Relaxed structures from a DFT study of SiCl3OH adsorbed on Si-terminated Mo3Si(110)

They can include metastable forms and reference structures, such as a clean host or a free molecule. Learned potentials proposed many of the starting structures, and made any amorphous part.

A slab (Cl3HMo48OSi25), relaxed in rev-vdW-DF2 with the first 32 atoms held:
78
Lattice="11.9807 0 0 -3.9936 11.2955 0 0 0 25" pbc="T T F"
Si 5.99 0 6
Si 9.984 1.412 6
Si 1.997 2.824 6
Si 5.99 4.236 6
Si -1.997 5.648 6
Si 1.997 7.06 6
Si 5.99 8.472 6
Si -1.997 9.884 6
Mo 0.499 0.706 6.865
Mo 3.494 0.706 6.865
Mo -0.499 3.53 6.865
Mo 8.486 3.53 6.865
Mo 4.493 6.354 6.865
Mo 7.488 6.354 6.865
Mo 0.499 9.178 6.865
Mo 3.494 9.178 6.865
Mo 7.987 0.706 7.729
Mo 5.99 2.118 7.729
Mo 3.994 3.53 7.729
Mo 1.997 4.942 7.729
Mo 0 6.354 7.729
Mo -1.997 7.766 7.729
Mo 7.987 9.178 7.729
Mo 5.99 10.589 7.729
Mo 1.498 2.118 8.594
Mo 10.483 2.118 8.594
Mo 6.489 4.942 8.594
Mo 9.485 4.942 8.594
Mo 2.496 7.766 8.594
Mo 5.491 7.766 8.594
Mo -1.498 10.589 8.594
Mo 1.498 10.589 8.594
Si 0.007 0.012 9.437
Si 3.986 1.395 9.438
Si 7.991 2.83 9.448
Si -0.009 4.224 9.433
Si 4.003 5.658 9.438
Si 7.978 7.045 9.436
Si 0.009 8.484 9.437
Si 3.979 9.869 9.436
Mo 9.414 0.627 10.309
Mo 6.553 0.796 10.331
Mo 5.442 3.438 10.314
Mo 2.555 3.615 10.317
Mo 1.436 6.268 10.317
Mo -1.44 6.437 10.32
Mo -2.557 9.091 10.318
Mo 6.55 9.262 10.317
Mo 1.993 0.701 11.161
Mo 0.004 2.121 11.15
Mo 9.981 3.533 11.158
Mo 7.987 4.939 11.165
Mo 5.99 6.355 11.159
Mo 3.99 7.76 11.159
Mo 1.993 9.175 11.16
Mo -0.003 10.585 11.161
Mo 4.438 2.042 12.089
Mo 0.451 4.877 12.104
Mo 3.528 5.004 12.108
Mo 8.44 7.699 12.105
Mo -0.454 7.83 12.103
Mo 4.436 10.509 12.083
Mo 7.535 10.644 12.11
Mo 7.548 2.199 12.195
Si 9.964 1.343 12.645
Si 6.035 0.062 12.691
Si 2.036 2.883 12.687
Si 5.921 4.183 12.666
Si -1.955 5.705 12.692
Si 1.948 6.995 12.689
Si 6.031 8.531 12.688
Si -2.043 9.817 12.69
H 5.491 11.108 14.865
Cl 7.59 2.578 15.062
O 9.195 0.037 15.779
Cl 10.819 2.638 15.834
Si 9.085 1.605 16.158
Cl 8.544 1.728 18.107

A slab (Cl3HMo48OSi25), relaxed in rev-vdW-DF2 with the first 32 atoms held:
78
Lattice="11.9807 0 0 -3.9936 11.2955 0 0 0 25" pbc="T T F"
Si 5.99 0 6
Si 9.984 1.412 6
Si 1.997 2.824 6
Si 5.99 4.236 6
Si -1.997 5.648 6
Si 1.997 7.06 6
Si 5.99 8.472 6
Si -1.997 9.884 6
Mo 0.499 0.706 6.865
Mo 3.494 0.706 6.865
Mo -0.499 3.53 6.865
Mo 8.486 3.53 6.865
Mo 4.493 6.354 6.865
Mo 7.488 6.354 6.865
Mo 0.499 9.178 6.865
Mo 3.494 9.178 6.865
Mo 7.987 0.706 7.729
Mo 5.99 2.118 7.729
Mo 3.994 3.53 7.729
Mo 1.997 4.942 7.729
Mo 0 6.354 7.729
Mo -1.997 7.766 7.729
Mo 7.987 9.178 7.729
Mo 5.99 10.589 7.729
Mo 1.498 2.118 8.594
Mo 10.483 2.118 8.594
Mo 6.489 4.942 8.594
Mo 9.485 4.942 8.594
Mo 2.496 7.766 8.594
Mo 5.491 7.766 8.594
Mo -1.498 10.589 8.594
Mo 1.498 10.589 8.594
Si 0.006 0.012 9.438
Si 3.987 1.394 9.438
Si 7.989 2.827 9.445
Si -0.01 4.223 9.435
Si 4.003 5.658 9.438
Si 7.978 7.046 9.435
Si 0.008 8.484 9.435
Si 3.979 9.87 9.438
Mo 9.412 0.628 10.312
Mo 6.554 0.798 10.338
Mo 5.442 3.437 10.313
Mo 2.556 3.614 10.316
Mo 1.436 6.267 10.316
Mo -1.44 6.436 10.317
Mo -2.556 9.091 10.317
Mo 6.549 9.262 10.317
Mo 1.993 0.701 11.16
Mo 0.002 2.119 11.154
Mo 9.979 3.527 11.163
Mo 7.985 4.937 11.164
Mo 5.991 6.356 11.156
Mo 3.99 7.761 11.16
Mo 1.992 9.171 11.158
Mo -0.004 10.584 11.159
Mo 4.437 2.043 12.088
Mo 0.451 4.877 12.102
Mo 3.528 5.005 12.108
Mo 8.44 7.698 12.102
Mo -0.453 7.83 12.102
Mo 4.441 10.514 12.091
Mo 7.537 10.642 12.108
Mo 7.559 2.226 12.194
Si 6.031 0.054 12.691
Si 9.966 1.328 12.66
Si 2.037 2.883 12.686
Si 5.917 4.189 12.665
Si -1.954 5.709 12.686
Si 1.948 6.996 12.689
Si 6.032 8.53 12.688
Si -2.041 9.816 12.689
O 7.608 2.258 14.66
H 7.402 1.31 14.808
Cl 10.305 3.118 15.791
Cl 7.585 5.019 15.774
Si 8.274 3.116 15.905
Cl 7.688 2.239 17.648

A slab (Cl3HMo48OSi25), relaxed in rev-vdW-DF2 with the first 32 atoms held:
78
Lattice="11.9807 0 0 -3.9936 11.2955 0 0 0 25" pbc="T T F"
Si 5.99 0 6
Si 9.984 1.412 6
Si 1.997 2.824 6
Si 5.99 4.236 6
Si -1.997 5.648 6
Si 1.997 7.06 6
Si 5.99 8.472 6
Si -1.997 9.884 6
Mo 0.499 0.706 6.865
Mo 3.494 0.706 6.865
Mo -0.499 3.53 6.865
Mo 8.486 3.53 6.865
Mo 4.493 6.354 6.865
Mo 7.488 6.354 6.865
Mo 0.499 9.178 6.865
Mo 3.494 9.178 6.865
Mo 7.987 0.706 7.729
Mo 5.99 2.118 7.729
Mo 3.994 3.53 7.729
Mo 1.997 4.942 7.729
Mo 0 6.354 7.729
Mo -1.997 7.766 7.729
Mo 7.987 9.178 7.729
Mo 5.99 10.589 7.729
Mo 1.498 2.118 8.594
Mo 10.483 2.118 8.594
Mo 6.489 4.942 8.594
Mo 9.485 4.942 8.594
Mo 2.496 7.766 8.594
Mo 5.491 7.766 8.594
Mo -1.498 10.589 8.594
Mo 1.498 10.589 8.594
Si 0.007 0.014 9.437
Si 3.987 1.399 9.437
Si 7.997 2.832 9.448
Si -0.009 4.226 9.433
Si 4.004 5.66 9.437
Si 7.977 7.047 9.437
Si 0.01 8.483 9.434
Si 3.984 9.875 9.447
Mo 9.417 0.619 10.321
Mo 6.557 0.79 10.319
Mo 5.441 3.442 10.316
Mo 2.558 3.618 10.316
Mo 1.439 6.271 10.318
Mo -1.438 6.437 10.319
Mo -2.557 9.09 10.317
Mo 6.54 9.265 10.314
Mo 0.01 2.127 11.149
Mo 1.998 0.707 11.156
Mo 9.983 3.535 11.161
Mo 7.989 4.944 11.165
Mo 5.99 6.353 11.16
Mo 3.992 7.764 11.165
Mo 1.998 9.177 11.163
Mo -0.006 10.583 11.153
Mo 4.436 2.052 12.093
Mo 0.452 4.876 12.101
Mo 3.534 5.007 12.107
Mo 8.448 7.701 12.108
Mo -0.452 7.833 12.101
Mo 7.547 10.655 12.092
Mo 7.539 2.183 12.159
Mo 4.431 10.509 12.156
Si 9.964 1.343 12.649
Si 6.006 0.075 12.662
Si 2.039 2.888 12.687
Si 5.934 4.176 12.679
Si -1.951 5.709 12.692
Si 1.951 6.998 12.691
Si 6.051 8.53 12.675
Si -2.041 9.822 12.69
H 10.698 0.791 15.012
Cl 7.682 2.289 15.228
Cl 4.051 10.247 15.157
O 10.325 0.844 15.922
Si 8.721 0.695 16.052
Cl 8.259 0.615 18.022

A slab (Cl3HMo48OSi25), relaxed in rev-vdW-DF2 with the first 32 atoms held:
78
Lattice="11.9807 0 0 -3.9936 11.2955 0 0 0 25" pbc="T T F"
Si 5.99 0 6
Si 9.984 1.412 6
Si 1.997 2.824 6
Si 5.99 4.236 6
Si -1.997 5.648 6
Si 1.997 7.06 6
Si 5.99 8.472 6
Si -1.997 9.884 6
Mo 0.499 0.706 6.865
Mo 3.494 0.706 6.865
Mo -0.499 3.53 6.865
Mo 8.486 3.53 6.865
Mo 4.493 6.354 6.865
Mo 7.488 6.354 6.865
Mo 0.499 9.178 6.865
Mo 3.494 9.178 6.865
Mo 7.987 0.706 7.729
Mo 5.99 2.118 7.729
Mo 3.994 3.53 7.729
Mo 1.997 4.942 7.729
Mo 0 6.354 7.729
Mo -1.997 7.766 7.729
Mo 7.987 9.178 7.729
Mo 5.99 10.589 7.729
Mo 1.498 2.118 8.594
Mo 10.483 2.118 8.594
Mo 6.489 4.942 8.594
Mo 9.485 4.942 8.594
Mo 2.496 7.766 8.594
Mo 5.491 7.766 8.594
Mo -1.498 10.589 8.594
Mo 1.498 10.589 8.594
Si 0.002 0.005 9.447
Si 3.984 1.4 9.434
Si 7.997 2.834 9.438
Si -0.009 4.222 9.435
Si 4.002 5.66 9.435
Si 7.974 7.048 9.439
Si 0.007 8.485 9.438
Si 3.987 9.867 9.437
Mo 9.437 0.613 10.318
Mo 6.549 0.791 10.316
Mo 5.43 3.444 10.318
Mo 2.554 3.612 10.319
Mo 1.437 6.267 10.316
Mo -1.439 6.438 10.315
Mo -2.569 9.101 10.313
Mo 6.555 9.269 10.332
Mo 1.994 0.706 11.162
Mo 0 2.114 11.165
Mo 9.985 3.536 11.154
Mo 7.984 4.939 11.16
Mo 5.986 6.35 11.159
Mo 3.99 7.761 11.156
Mo 1.995 9.175 11.159
Mo 0.004 10.592 11.153
Mo 4.443 2.051 12.103
Mo 7.518 2.186 12.105
Mo 0.454 4.876 12.103
Mo 3.54 5.008 12.102
Mo 8.434 7.693 12.097
Mo -0.45 7.821 12.102
Mo 4.439 10.512 12.095
Mo 7.57 10.681 12.2
Si 6.031 0.06 12.687
Si 9.91 1.374 12.662
Si 2.039 2.883 12.691
Si 5.94 4.174 12.69
Si -1.953 5.71 12.685
Si 1.953 6.994 12.687
Si 6.028 8.529 12.682
Si -2.012 9.804 12.658
O 7.541 10.853 14.629
H 6.61 11.134 14.765
Cl 8.371 8.224 15.945
Si 8.345 10.259 15.947
Cl -1.738 10.981 15.912
Cl 7.357 10.922 17.603

A slab (Cl3HMo48OSi25), relaxed in rev-vdW-DF2 with the first 32 atoms held:
78
Lattice="11.9807 0 0 -3.9936 11.2955 0 0 0 25" pbc="T T F"
Si 5.99 0 6
Si 9.984 1.412 6
Si 1.997 2.824 6
Si 5.99 4.236 6
Si -1.997 5.648 6
Si 1.997 7.06 6
Si 5.99 8.472 6
Si -1.997 9.884 6
Mo 0.499 0.706 6.865
Mo 3.494 0.706 6.865
Mo -0.499 3.53 6.865
Mo 8.486 3.53 6.865
Mo 4.493 6.354 6.865
Mo 7.488 6.354 6.865
Mo 0.499 9.178 6.865
Mo 3.494 9.178 6.865
Mo 7.987 0.706 7.729
Mo 5.99 2.118 7.729
Mo 3.994 3.53 7.729
Mo 1.997 4.942 7.729
Mo 0 6.354 7.729
Mo -1.997 7.766 7.729
Mo 7.987 9.178 7.729
Mo 5.99 10.589 7.729
Mo 1.498 2.118 8.594
Mo 10.483 2.118 8.594
Mo 6.489 4.942 8.594
Mo 9.485 4.942 8.594
Mo 2.496 7.766 8.594
Mo 5.491 7.766 8.594
Mo -1.498 10.589 8.594
Mo 1.498 10.589 8.594
Si 0.009 0.014 9.436
Si 3.984 1.401 9.438
Si 7.997 2.837 9.435
Si -0.003 4.23 9.447
Si 4.001 5.666 9.438
Si 7.98 7.048 9.437
Si 0.015 8.487 9.437
Si 3.985 9.871 9.436
Mo 9.427 0.624 10.319
Mo 6.552 0.793 10.317
Mo 5.432 3.446 10.316
Mo 2.547 3.621 10.312
Mo 1.434 6.263 10.336
Mo -1.427 6.432 10.306
Mo -2.557 9.094 10.316
Mo 6.549 9.264 10.317
Mo 1.996 0.703 11.157
Mo 0 2.122 11.164
Mo 9.986 3.53 11.162
Mo 7.986 4.942 11.157
Mo 5.994 6.359 11.161
Mo 3.996 7.77 11.163
Mo 2.002 9.184 11.158
Mo 0.003 10.594 11.161
Mo 4.46 2.056 12.109
Mo 7.536 2.183 12.104
Mo 3.55 5.016 12.088
Mo 8.441 7.714 12.106
Mo -0.451 7.841 12.083
Mo 4.447 10.526 12.104
Mo 7.536 10.657 12.104
Mo 0.433 4.852 12.188
Si 6.038 0.064 12.69
Si 9.942 1.353 12.691
Si 2.07 2.874 12.664
Si 5.949 4.176 12.686
Si -1.972 5.728 12.654
Si 1.95 6.999 12.693
Si 6.037 8.54 12.689
Si -2.037 9.822 12.69
H 0.452 7.309 14.815
Cl 0.226 4.265 15.053
O 0.166 7.233 15.757
Cl 9.445 5.818 16.082
Si -0.496 5.836 16.225
Cl 0.025 5.47 18.151
